Relaxed crystal structures

Ca3Nd2Ge4 (P21/c), relaxed in r2SCAN:
{"group": "P2_1/c", "cell": {"a": 7.986, "b": 7.996, "c": 7.546, "beta": 105.39}, "sites": [["Ca", "2a", 0, 0, 0], ["Ca", "4e", 0.2574, 0.1777, 0.7481], ["Nd", "4e", 0.2996, 0.691, 0.9116], ["Ge", "4e", 0.0113, 0.6165, 0.1193], ["Ge", "4e", 0.4206, 0.0274, 0.1277]]}

Ca3Ac2Si4 (P21/c), relaxed in r2SCAN:
{"group": "P2_1/c", "cell": {"a": 8.17, "b": 8.141, "c": 7.737, "beta": 105.57}, "sites": [["Ca", "2a", 0, 0, 0], ["Ca", "4e", 0.255, 0.1804, 0.7485], ["Ac", "4e", 0.3008, 0.6833, 0.913], ["Si", "4e", 0.0051, 0.607, 0.1147], ["Si", "4e", 0.4254, 0.0286, 0.1168]]}

Ca3Pr2Pb4 (P21/c), relaxed in r2SCAN:
{"group": "P2_1/c", "cell": {"a": 8.572, "b": 8.664, "c": 8.006, "beta": 106.81}, "sites": [["Ca", "2a", 0, 0, 0], ["Ca", "4e", 0.2549, 0.1682, 0.7489], ["Pr", "4e", 0.3086, 0.6903, 0.9309], ["Pb", "4e", 0.0123, 0.6308, 0.1311], ["Pb", "4e", 0.4192, 0.0348, 0.15]]}

Ca3Ac2Ge4 (P21/c), relaxed in r2SCAN:
{"group": "P2_1/c", "cell": {"a": 8.217, "b": 8.208, "c": 7.783, "beta": 106.05}, "sites": [["Ca", "2a", 0, 0, 0], ["Ca", "4e", 0.2548, 0.1766, 0.7487], ["Ac", "4e", 0.3019, 0.6839, 0.9174], ["Ge", "4e", 0.0046, 0.6128, 0.1205], ["Ge", "4e", 0.4227, 0.0315, 0.125]]}

Ca3Ac2Sn4 (P21/c), relaxed in r2SCAN:
{"group": "P2_1/c", "cell": {"a": 8.668, "b": 8.704, "c": 8.178, "beta": 106.89}, "sites": [["Ca", "2a", 0, 0, 0], ["Ca", "4e", 0.2537, 0.1728, 0.7499], ["Ac", "4e", 0.3051, 0.6832, 0.9278], ["Sn", "4e", 0.0045, 0.6207, 0.1271], ["Sn", "4e", 0.4217, 0.0353, 0.1371]]}

Sr3Ac2Ge4 (P21/c), relaxed in r2SCAN:
{"group": "P2_1/c", "cell": {"a": 8.461, "b": 8.451, "c": 8.086, "beta": 104.72}, "sites": [["Sr", "2a", 0, 0, 0], ["Sr", "4e", 0.2585, 0.1793, 0.7469], ["Ac", "4e", 0.2972, 0.6922, 0.9045], ["Ge", "4e", 0.0095, 0.6117, 0.1146], ["Ge", "4e", 0.4196, 0.0248, 0.118]]}

Sr3Nd2Sn4 (P21/c), relaxed in r2SCAN:
{"group": "P2_1/c", "cell": {"a": 8.794, "b": 8.922, "c": 8.07, "beta": 104.82}, "sites": [["Sr", "2a", 0, 0, 0], ["Sr", "4e", 0.2553, 0.1758, 0.7462], ["Nd", "4e", 0.3077, 0.7077, 0.9125], ["Sn", "4e", 0.0293, 0.6292, 0.1173], ["Sn", "4e", 0.4189, 0.0239, 0.1401]]}
